Relaxed surfaces of V2Cr2C3 (Cmcm)

Miller indices refer to the conventional cell with roughly a = 2.9 Å, b = 9.3 Å, c = 9.6 Å. A slab's termination, or an adsorbate's site, needn't be the most stable one. Unless it was free, the lattice is the bulk crystal's, which may come from another functional.

A (130) slab (36 C, 24 Cr and 24 V atoms, net moment 2.4 μB), relaxed in r2SCAN with the first 30 atoms held:
84
Lattice="6.4044 0 0 0 9.5676 0 0 0 26.9131" pbc="T T F"
V 0.749 2.392 11.064
V 0.185 7.176 11.565
C 2.165 7.176 11.718
Cr 3.993 5.957 11.998
Cr 3.993 8.394 11.998
C 5.921 5.423 12.193
C 5.921 8.928 12.193
V 1.448 0 12.385
V 1.448 4.784 12.385
C 3.38 0.639 12.578
C 3.38 4.144 12.578
Cr 5.308 1.173 12.773
Cr 5.308 3.61 12.773
C 0.731 2.392 13.053
V 2.712 2.392 13.206
V 2.148 7.176 13.707
C 4.128 7.176 13.86
Cr 5.956 5.957 14.14
Cr 5.956 8.394 14.14
C 1.48 5.423 14.335
C 1.48 8.928 14.335
V 3.411 0 14.528
V 3.411 4.784 14.528
C 5.343 0.639 14.72
C 5.343 4.144 14.72
Cr 0.867 1.173 14.915
Cr 0.867 3.61 14.915
C 2.695 2.392 15.195
V 4.675 2.392 15.349
V 4.111 7.176 15.849
C 4.752 6.738 7.492
V 2.805 7.172 7.531
C 2.078 5.356 7.783
Cr 0.072 8.409 7.826
C 2.027 8.984 7.778
Cr 0.129 5.908 7.938
C 5.816 0.68 8.168
C 5.901 4.092 8.2
V 4.03 4.889 8.178
V 3.839 0.218 8.283
Cr 1.348 1.084 8.58
C 3.132 2.216 8.64
Cr 1.422 3.644 8.556
V 5.171 2.406 8.864
V 4.618 7.199 9.479
C 0.259 6.944 9.591
Cr 2.079 5.943 9.863
Cr 2.043 8.366 9.857
C 3.997 5.407 10.05
C 3.936 8.981 10.054
V 5.948 4.838 10.249
V 5.836 0.134 10.301
C 1.385 0.621 10.432
C 1.441 4.132 10.428
Cr 3.353 3.584 10.64
Cr 3.308 1.202 10.673
C 5.164 2.296 10.874
C 6.1 7.08 16.039
Cr 1.552 5.986 16.24
Cr 1.506 8.368 16.274
C 3.475 5.405 16.481
C 3.419 8.916 16.485
V 5.428 4.918 16.612
V 5.316 0.054 16.664
C 0.863 0.623 16.863
C 0.924 4.197 16.859
Cr 2.781 1.159 17.05
Cr 2.817 3.582 17.056
C 4.601 2.16 17.322
V 0.242 2.415 17.434
V 6.094 7.19 18.049
Cr 3.511 5.868 18.333
C 1.727 7 18.274
Cr 3.438 8.428 18.357
V 1.021 5.002 18.63
V 0.83 0.105 18.735
C 5.448 5.464 18.745
C 5.363 8.875 18.713
Cr 4.73 1.124 18.975
C 2.782 0.572 19.13
Cr 4.787 3.626 19.087
C 2.833 4.2 19.135
C 0.108 1.954 19.421
V 2.055 2.389 19.382

A (001) slab (24 C, 16 Cr and 16 V atoms), relaxed in r2SCAN with the first 28 atoms held:
56
Lattice="4.9495 0 0 1.7431 5.5439 0 0 0 32.4769" pbc="T T F"
C 4.013 0.286 12.064
V 0.794 1.267 12.064
C 4.884 3.058 12.064
V 1.665 4.039 12.064
Cr 3.34 2.009 13.282
Cr 4.212 4.781 13.282
C 1.672 1.003 13.816
C 2.544 3.775 13.816
V 0 0 14.456
V 0.872 2.772 14.456
C 4.149 1.769 15.095
C 5.02 4.541 15.095
Cr 2.481 0.763 15.629
Cr 3.352 3.535 15.629
V 5.028 1.505 16.848
C 1.808 2.486 16.848
V 5.899 4.277 16.848
C 2.68 5.258 16.848
Cr 2.481 0.763 18.066
Cr 3.352 3.535 18.066
C 4.149 1.769 18.6
C 5.02 4.541 18.6
V 0 0 19.24
V 0.872 2.772 19.24
C 1.672 1.003 19.879
C 2.544 3.775 19.879
Cr 3.34 2.009 20.413
Cr 4.212 4.781 20.413
V 5.044 1.506 7.365
V 5.916 4.278 7.365
C 1.685 2.533 7.673
C 2.557 5.305 7.673
Cr 2.415 0.794 8.47
Cr 3.286 3.566 8.47
C 4.137 1.779 9.001
C 5.008 4.551 9.001
V 4.944 0.014 9.686
V 5.815 2.786 9.686
C 1.674 1.003 10.308
C 2.545 3.775 10.308
Cr 3.338 2.006 10.836
Cr 4.209 4.778 10.836
V 0.79 1.278 21.635
V 1.661 4.049 21.635
C 3.993 0.294 21.746
C 4.864 3.066 21.746
Cr 3.297 2.014 22.833
Cr 4.168 4.786 22.833
C 1.629 1.017 23.407
C 2.501 3.789 23.407
V 4.834 0.043 23.935
V 5.705 2.815 23.935
C 4.148 1.79 24.757
C 5.02 4.562 24.757
Cr 2.532 0.768 25.057
Cr 3.404 3.54 25.056

A (131) slab (60 C, 40 Cr and 40 V atoms), relaxed in r2SCAN with the first 62 atoms held:
140
Lattice="6.4044 0 0 2.4781 19.6091 0 0 0 26.2815" pbc="T T F"
C 3.958 3.93 11.002
C 1.995 13.734 11.002
C 1.417 2.598 11.098
V 5.89 3.264 11.05
C 5.858 12.403 11.098
V 3.926 13.069 11.05
C 5.173 0.784 11.179
Cr 3.345 2.034 11.172
C 3.209 10.589 11.179
Cr 7.786 11.839 11.172
V 0.749 0.751 11.329
V 5.19 10.555 11.329
Cr 2.03 6.872 11.461
Cr 6.471 16.676 11.461
C 3.958 7.35 11.768
C 8.399 17.155 11.768
V 5.89 7.932 12.095
V 3.926 17.737 12.095
C 1.417 8.514 12.423
C 5.858 18.319 12.423
Cr 3.345 8.993 12.73
Cr 7.786 18.797 12.73
V 6.589 5.309 12.862
V 4.626 15.114 12.862
Cr 3.993 4.026 13.019
C 2.165 5.276 13.012
Cr 2.03 13.83 13.019
C 6.606 15.08 13.012
V 1.448 2.796 13.141
C 5.921 3.462 13.093
V 5.89 12.6 13.141
C 3.958 13.266 13.093
C 3.38 2.13 13.189
C 7.821 11.935 13.189
C 0.731 0.316 13.27
Cr 5.308 1.566 13.262
C 5.173 10.12 13.27
Cr 3.345 11.371 13.262
V 2.712 0.282 13.419
V 7.153 10.087 13.419
Cr 3.993 6.404 13.552
Cr 8.434 16.208 13.552
C 5.921 6.882 13.859
C 3.958 16.687 13.859
V 1.448 7.464 14.186
V 5.89 17.269 14.186
C 3.38 8.046 14.513
C 7.821 17.851 14.513
Cr 5.308 8.525 14.82
Cr 3.345 18.329 14.82
V 2.148 4.841 14.953
V 6.589 14.646 14.953
Cr 5.956 3.558 15.11
C 4.128 4.808 15.102
Cr 3.993 13.362 15.11
C 2.165 14.612 15.102
V 3.411 2.328 15.231
C 1.48 2.994 15.183
V 7.853 12.132 15.231
C 5.921 12.798 15.183
C 5.343 1.662 15.279
C 3.38 11.466 15.279
Cr 2.741 17.583 7.563
C 4.538 18.253 7.617
V 6.293 18.924 8.181
C 8.35 19.267 8.152
Cr 1.357 0.089 8.691
C 2.795 15.732 8.675
C 2.04 4.363 8.759
C 6.497 14.195 8.774
V 7.232 15.995 8.833
C 3.137 1.306 8.94
C 5.84 3.067 8.875
Cr 6.505 4.92 8.931
V 2.808 6.194 8.922
C 3.945 12.776 8.881
C 4.726 6.632 8.951
Cr 4.556 14.676 8.998
V 3.848 3.452 9.084
C 7.726 11.518 9.074
V 2.025 13.545 9.057
V 5.213 1.234 9.212
Cr 1.353 2.552 9.185
V 3.135 11.069 9.228
Cr 5.954 12.378 9.155
Cr 4.508 17.109 9.376
C 2.026 7.89 9.519
Cr 6.491 7.325 9.589
C 6.421 17.613 9.657
V 3.981 8.327 10.045
V 8.314 18.304 10.1
C 5.845 9.043 10.242
C 3.873 18.766 10.345
Cr 1.356 9.423 10.611
V 2.626 15.603 10.742
Cr 5.788 19.277 10.661
V 4.593 5.776 10.8
Cr 2.052 4.504 10.925
Cr 6.48 14.317 10.926
C 4.664 15.476 10.893
C 6.643 5.887 10.952
C 7.099 9.509 15.329
Cr 0.858 1.079 15.356
Cr 5.286 10.893 15.356
C 5.151 19.528 15.388
V 2.745 9.62 15.482
V 7.19 19.403 15.539
Cr 4.028 15.728 15.62
Cr 5.982 5.973 15.671
C 5.943 16.239 15.936
C 1.493 6.354 16.04
V 3.357 7.07 16.237
V 7.906 16.701 16.182
C 3.394 17.393 16.624
Cr 7.251 8.071 16.692
C 5.311 7.507 16.762
Cr 5.308 17.896 16.906
Cr 1.384 3.018 17.126
V 4.202 4.328 17.053
Cr 5.985 12.844 17.097
V 2.125 14.162 17.069
V 5.313 1.852 17.224
C 6.016 3.878 17.207
V 3.49 11.944 17.198
Cr 2.781 0.72 17.284
C 2.611 8.765 17.331
C 4.2 14.091 17.341
C 3.393 2.62 17.401
V 4.529 9.202 17.36
Cr 7.238 10.476 17.351
C 7.902 12.329 17.406
V 2.584 19.01 17.448
C 0.841 1.202 17.507
C 5.298 11.033 17.523
Cr 5.981 15.307 17.59
C 7.02 19.272 17.606
C 7.87 15.739 18.13
V 3.523 16.081 18.1
C 5.278 16.753 18.664
Cr 7.075 17.423 18.719

A (023) slab (48 C, 32 Cr and 32 V atoms, net moment 3.5 μB), relaxed in r2SCAN with the first 46 atoms held:
112
Lattice="5.8115 0 0 1.3578 17.0935 0 0 0 25.1313" pbc="T T F"
Cr 2.893 2.798 10.77
Cr 5.799 2.798 10.77
C 1.447 1.43 11.05
C 4.353 1.43 11.05
C 1.429 4.44 11.132
C 4.335 4.44 11.132
V 0 0 11.244
V 2.906 0 11.244
C 1.395 9.788 11.177
C 4.301 9.788 11.177
C 2.868 7.305 11.311
C 5.774 7.305 11.311
C 2.835 12.654 11.357
C 5.74 12.654 11.357
C 2.817 15.663 11.439
C 5.722 15.663 11.439
Cr 1.37 14.295 11.718
Cr 4.276 14.295 11.718
V 1.384 11.53 12.116
V 4.289 11.53 12.116
Cr 2.855 9.019 12.342
Cr 5.76 9.019 12.342
V 1.421 6.59 12.566
V 4.327 6.59 12.566
Cr 2.893 4.162 12.79
Cr 5.799 4.162 12.79
V 1.459 1.651 13.015
V 4.365 1.651 13.015
Cr 2.83 15.979 13.413
Cr 5.736 15.979 13.413
C 1.384 14.611 13.692
C 4.289 14.611 13.692
C 2.914 0.527 13.775
C 5.819 0.527 13.775
C 2.88 5.876 13.82
C 5.786 5.876 13.82
V 2.842 13.181 13.887
V 5.748 13.181 13.887
C 1.447 3.392 13.954
C 4.353 3.392 13.954
C 1.413 8.741 13.999
C 4.319 8.741 13.999
C 1.395 11.75 14.082
C 4.301 11.75 14.082
Cr 2.855 10.383 14.361
Cr 5.76 10.383 14.361
V 1.349 14.325 7.44
C 5.729 8.055 7.647
Cr 5.761 11.941 7.571
Cr 2.753 11.992 7.578
V 1.34 9.385 7.765
V 4.308 9.402 7.762
Cr 1.342 6.67 8.199
Cr 4.367 6.652 8.192
C 2.861 5.334 8.321
C 5.769 5.291 8.36
C 5.694 13.732 8.439
C 2.851 13.794 8.452
C 2.836 8.405 8.601
C 4.293 11.195 8.609
C 5.766 2.49 8.75
C 1.369 11.163 8.65
C 2.862 2.49 8.753
V 1.429 3.937 8.794
V 4.318 3.932 8.796
C 1.353 16.705 9.04
Cr 1.424 1.149 9.114
Cr 4.335 1.147 9.124
C 4.265 16.771 9.161
V 2.841 15.511 9.488
V 5.702 15.501 9.469
Cr 4.235 12.967 9.605
Cr 1.375 12.927 9.714
V 2.847 10.439 9.907
V 5.738 10.562 9.984
Cr 1.453 8.037 10.195
Cr 4.281 8.02 10.169
V 2.875 5.568 10.358
V 5.782 5.587 10.371
V 2.873 7.594 14.761
V 5.778 7.613 14.773
Cr 1.391 5.138 14.931
Cr 4.376 5.163 14.965
V 2.902 2.617 15.151
V 5.82 2.726 15.21
Cr 4.391 0.25 15.413
Cr 1.504 0.213 15.533
V 4.266 14.765 15.646
V 1.402 14.775 15.661
Cr 1.415 12.034 16.008
Cr 4.323 12.033 16.013
C 2.842 13.506 15.974
C 5.752 13.563 16.081
V 1.412 9.243 16.336
V 4.337 9.252 16.336
C 2.887 10.694 16.375
C 5.792 10.689 16.384
C 1.461 1.97 16.513
C 4.354 2.041 16.494
C 5.839 4.785 16.536
C 1.416 16.538 16.699
C 4.259 16.485 16.675
C 5.792 7.847 16.811
C 2.885 7.892 16.773
Cr 1.502 6.506 16.936
Cr 4.286 6.54 16.94
V 1.522 3.771 17.34
V 4.365 3.807 17.381
C 2.927 5.128 17.481
Cr 2.982 1.192 17.565
Cr 5.782 1.245 17.563
V 5.762 15.973 17.703
